Relaxed structures from a DFT study of atomic O adsorbed on Mo(110) precovered with 16.9 Si per nm²

They can include metastable forms and reference structures, such as a clean host or a free molecule. Learned potentials proposed many of the starting structures, and made any amorphous part.

A slab (Mo64OSi19), relaxed in rev-vdW-DF2 with the first 32 atoms held:
84
Lattice="10.9074 0 0 -3.6358 10.2836 0 0 0 25" pbc="T T F"
Mo 0 0 6
Mo 2.727 0 6
Mo 5.454 0 6
Mo 8.181 0 6
Mo -0.909 2.571 6
Mo 1.818 2.571 6
Mo 4.545 2.571 6
Mo 7.272 2.571 6
Mo -1.818 5.142 6
Mo 0.909 5.142 6
Mo 3.636 5.142 6
Mo 6.363 5.142 6
Mo -2.727 7.713 6
Mo 0 7.713 6
Mo 2.727 7.713 6
Mo 5.454 7.713 6
Mo 0.909 1.285 8.226
Mo 3.636 1.285 8.226
Mo 6.363 1.285 8.226
Mo 9.089 1.285 8.226
Mo 0 3.856 8.226
Mo 2.727 3.856 8.226
Mo 5.454 3.856 8.226
Mo 8.181 3.856 8.226
Mo -0.909 6.427 8.226
Mo 1.818 6.427 8.226
Mo 4.545 6.427 8.226
Mo 7.272 6.427 8.226
Mo -1.818 8.998 8.226
Mo 0.909 8.998 8.226
Mo 3.636 8.998 8.226
Mo 6.363 8.998 8.226
Mo 7.279 2.575 10.428
Mo 9.998 2.562 10.432
Mo -1.815 5.143 10.431
Mo 0.915 5.148 10.426
Mo 3.65 5.145 10.436
Mo 2.738 7.7 10.429
Mo 1.808 10.279 10.438
Mo 4.549 10.278 10.431
Mo 2.716 0.008 10.523
Mo 4.54 2.549 10.461
Mo 1.821 2.568 10.452
Mo 6.375 5.138 10.457
Mo -2.719 7.733 10.493
Mo 0 7.72 10.452
Mo 5.468 7.705 10.452
Mo -3.633 10.281 10.482
Mo 6.385 1.257 12.625
Mo -0.004 3.875 12.621
Mo 2.719 3.852 12.612
Mo -0.865 6.416 12.64
Mo 3.639 8.967 12.616
Mo 0.894 1.309 12.665
Mo 9.065 1.317 12.688
Mo 5.435 3.79 12.69
Mo 8.19 3.867 12.663
Mo 1.871 6.426 12.665
Mo 4.603 6.398 12.67
Mo 7.331 6.425 12.678
Mo 0.916 9.004 12.66
Mo 6.353 9.006 12.665
Mo 3.659 1.273 12.792
Mo -1.795 8.976 12.83
Si 6.31 5.032 14.614
Si 7.856 0.082 14.745
Si 7.127 2.57 14.713
Si 1.344 3.057 14.71
Si 8.967 5.319 14.717
Si 0.591 5.454 14.723
Si -0.302 7.846 14.718
Si 4.919 8.001 14.737
Si 5.315 0.38 14.75
Si 10.377 0.429 14.804
Si 2.057 0.604 14.849
Si 9.636 2.887 14.799
Si 7.343 8.064 14.836
Si 3.845 3.591 14.884
Si 3.24 6.254 14.858
Si 2.059 8.324 14.881
O 3.648 4.995 15.872
Si 3.825 1.595 16.125
Si -1.847 8.942 16.208
Si 7.41 6.146 16.394

A slab (Mo64OSi19), relaxed in rev-vdW-DF2 with the first 32 atoms held:
84
Lattice="10.9074 0 0 -3.6358 10.2836 0 0 0 25" pbc="T T F"
Mo 0 0 6
Mo 2.727 0 6
Mo 5.454 0 6
Mo 8.181 0 6
Mo -0.909 2.571 6
Mo 1.818 2.571 6
Mo 4.545 2.571 6
Mo 7.272 2.571 6
Mo -1.818 5.142 6
Mo 0.909 5.142 6
Mo 3.636 5.142 6
Mo 6.363 5.142 6
Mo -2.727 7.713 6
Mo 0 7.713 6
Mo 2.727 7.713 6
Mo 5.454 7.713 6
Mo 0.909 1.285 8.226
Mo 3.636 1.285 8.226
Mo 6.363 1.285 8.226
Mo 9.089 1.285 8.226
Mo 0 3.856 8.226
Mo 2.727 3.856 8.226
Mo 5.454 3.856 8.226
Mo 8.181 3.856 8.226
Mo -0.909 6.427 8.226
Mo 1.818 6.427 8.226
Mo 4.545 6.427 8.226
Mo 7.272 6.427 8.226
Mo -1.818 8.998 8.226
Mo 0.909 8.998 8.226
Mo 3.636 8.998 8.226
Mo 6.363 8.998 8.226
Mo -0.897 2.562 10.415
Mo 7.279 2.566 10.418
Mo 0.911 5.144 10.417
Mo 3.649 5.133 10.424
Mo 2.726 7.71 10.417
Mo 4.557 10.276 10.415
Mo 2.727 0.002 10.52
Mo 1.83 2.559 10.451
Mo 4.549 2.551 10.476
Mo 6.382 5.145 10.476
Mo -1.817 5.162 10.453
Mo -0.01 7.72 10.453
Mo 5.469 7.705 10.451
Mo 8.178 7.712 10.52
Mo -3.624 10.276 10.46
Mo 1.799 10.276 10.453
Mo 6.402 1.241 12.61
Mo 0.908 1.304 12.627
Mo 8.236 3.834 12.61
Mo 0.017 3.877 12.626
Mo 2.746 3.855 12.611
Mo 1.838 6.413 12.625
Mo 4.552 6.41 12.61
Mo 3.621 8.975 12.626
Mo 6.344 8.993 12.628
Mo 9.079 1.293 12.669
Mo 5.519 3.81 12.695
Mo -0.886 6.426 12.681
Mo 0.918 8.977 12.682
Mo 3.678 1.279 12.849
Mo 7.292 6.389 12.849
Mo -1.793 8.98 12.823
Si 5.343 0.161 14.709
Si 7.127 2.673 14.661
Si 1.308 3.021 14.713
Si 4.018 3.273 14.748
Si 8.901 5.194 14.709
Si 5.524 5.404 14.747
Si 4.859 8.043 14.714
Si 7.783 0.231 14.771
Si 10.342 0.4 14.768
Si 1.973 0.615 14.84
Si 9.648 2.87 14.771
Si 0.479 5.446 14.783
Si 3.024 5.575 14.757
Si -0.162 7.828 14.775
Si 2.297 8.015 14.784
Si 7.348 8.217 14.841
Si 3.857 1.389 16.148
Si 7.246 6.182 16.15
O -0.705 8.212 16.308
Si -2.08 9.179 16.564

A slab (Mo64OSi19), relaxed in rev-vdW-DF2 with the first 32 atoms held:
84
Lattice="10.9074 0 0 -3.6358 10.2836 0 0 0 25" pbc="T T F"
Mo 0 0 6
Mo 2.727 0 6
Mo 5.454 0 6
Mo 8.181 0 6
Mo -0.909 2.571 6
Mo 1.818 2.571 6
Mo 4.545 2.571 6
Mo 7.272 2.571 6
Mo -1.818 5.142 6
Mo 0.909 5.142 6
Mo 3.636 5.142 6
Mo 6.363 5.142 6
Mo -2.727 7.713 6
Mo 0 7.713 6
Mo 2.727 7.713 6
Mo 5.454 7.713 6
Mo 0.909 1.285 8.226
Mo 3.636 1.285 8.226
Mo 6.363 1.285 8.226
Mo 9.089 1.285 8.226
Mo 0 3.856 8.226
Mo 2.727 3.856 8.226
Mo 5.454 3.856 8.226
Mo 8.181 3.856 8.226
Mo -0.909 6.427 8.226
Mo 1.818 6.427 8.226
Mo 4.545 6.427 8.226
Mo 7.272 6.427 8.226
Mo -1.818 8.998 8.226
Mo 0.909 8.998 8.226
Mo 3.636 8.998 8.226
Mo 6.363 8.998 8.226
Mo -0.9 2.562 10.415
Mo 7.269 2.572 10.433
Mo 0.917 5.149 10.416
Mo 3.649 5.134 10.43
Mo 6.375 5.138 10.446
Mo 9.088 5.14 10.43
Mo 2.73 7.706 10.42
Mo 5.462 7.706 10.432
Mo 4.543 10.278 10.422
Mo 2.725 0 10.535
Mo 5.447 0.007 10.464
Mo 4.54 2.548 10.494
Mo 1.833 2.553 10.458
Mo -2.709 7.722 10.497
Mo -0.01 7.721 10.466
Mo -3.616 10.276 10.465
Mo 6.404 1.239 12.649
Mo 9.086 1.281 12.639
Mo 8.226 3.828 12.643
Mo 0.019 3.867 12.608
Mo 2.707 3.868 12.617
Mo 1.839 6.418 12.646
Mo 4.558 6.425 12.633
Mo 3.654 8.961 12.643
Mo 6.348 9.026 12.623
Mo 0.892 1.299 12.667
Mo 5.473 3.86 12.713
Mo -0.891 6.383 12.67
Mo 7.296 6.424 12.69
Mo 0.938 8.981 12.677
Mo 3.671 1.277 12.863
Mo -1.783 8.965 12.869
Si 6.974 2.787 14.581
Si 7.811 0.196 14.725
Si 9.74 2.841 14.677
Si 1.349 3.01 14.746
Si 8.722 5.303 14.72
Si -0.193 7.789 14.736
Si 7.313 8.004 14.735
Si 5.321 0.173 14.752
Si 10.325 0.359 14.788
Si 3.992 3.339 14.751
Si 0.467 5.41 14.763
Si 3.046 5.604 14.779
Si 5.756 5.587 14.76
Si 4.851 8.035 14.777
Si 2.238 8.062 14.841
Si 1.974 0.533 14.871
Si 3.802 1.435 16.126
Si -1.874 8.788 16.131
O 6.955 3.15 16.206
Si 7.13 4.806 16.692

A slab (Mo64Si19), relaxed in rev-vdW-DF2 with the first 32 atoms held:
83
Lattice="10.9074 0 0 -3.6358 10.2836 0 0 0 25" pbc="T T F"
Mo 0 0 6
Mo 2.727 0 6
Mo 5.454 0 6
Mo 8.181 0 6
Mo -0.909 2.571 6
Mo 1.818 2.571 6
Mo 4.545 2.571 6
Mo 7.272 2.571 6
Mo -1.818 5.142 6
Mo 0.909 5.142 6
Mo 3.636 5.142 6
Mo 6.363 5.142 6
Mo -2.727 7.713 6
Mo 0 7.713 6
Mo 2.727 7.713 6
Mo 5.454 7.713 6
Mo 0.909 1.285 8.226
Mo 3.636 1.285 8.226
Mo 6.363 1.285 8.226
Mo 9.089 1.285 8.226
Mo 0 3.856 8.226
Mo 2.727 3.856 8.226
Mo 5.454 3.856 8.226
Mo 8.181 3.856 8.226
Mo -0.909 6.427 8.226
Mo 1.818 6.427 8.226
Mo 4.545 6.427 8.226
Mo 7.272 6.427 8.226
Mo -1.818 8.998 8.226
Mo 0.909 8.998 8.226
Mo 3.636 8.998 8.226
Mo 6.363 8.998 8.226
Mo -0.889 2.557 10.403
Mo 7.27 2.57 10.421
Mo -1.818 5.143 10.422
Mo 0.916 5.145 10.422
Mo 3.645 5.139 10.438
Mo 6.371 5.136 10.444
Mo 2.726 7.713 10.441
Mo 5.46 7.705 10.438
Mo 4.543 10.276 10.422
Mo 5.445 0.014 10.472
Mo 1.837 2.552 10.46
Mo 4.541 2.559 10.494
Mo -2.716 7.72 10.494
Mo -0.016 7.716 10.471
Mo -3.612 10.272 10.459
Mo -0.906 10.282 10.533
Mo 9.09 1.27 12.613
Mo 8.238 3.815 12.592
Mo 0.014 3.86 12.614
Mo 2.706 3.865 12.618
Mo 4.555 6.42 12.639
Mo 6.348 9.015 12.618
Mo 0.901 1.291 12.659
Mo 6.415 1.292 12.665
Mo 5.485 3.842 12.697
Mo -0.897 6.375 12.667
Mo 1.83 6.416 12.666
Mo 7.296 6.403 12.696
Mo 0.942 8.974 12.672
Mo 3.65 8.991 12.666
Mo 3.683 1.268 12.873
Mo -1.786 8.959 12.871
Si 5.325 0.137 14.72
Si 9.674 2.799 14.681
Si 7.039 2.982 14.744
Si 4.008 3.304 14.734
Si 8.626 5.224 14.742
Si -0.174 7.788 14.722
Si 7.311 7.976 14.734
Si 10.319 0.323 14.752
Si 7.759 0.445 14.806
Si 1.317 3.015 14.751
Si 0.355 5.392 14.806
Si 3.031 5.569 14.781
Si 5.698 5.619 14.791
Si 2.266 8.037 14.843
Si 4.849 8.142 14.781
Si 1.955 0.544 14.873
Si 3.817 1.404 16.104
Si -1.87 8.787 16.108
Si 7.033 4.671 16.56
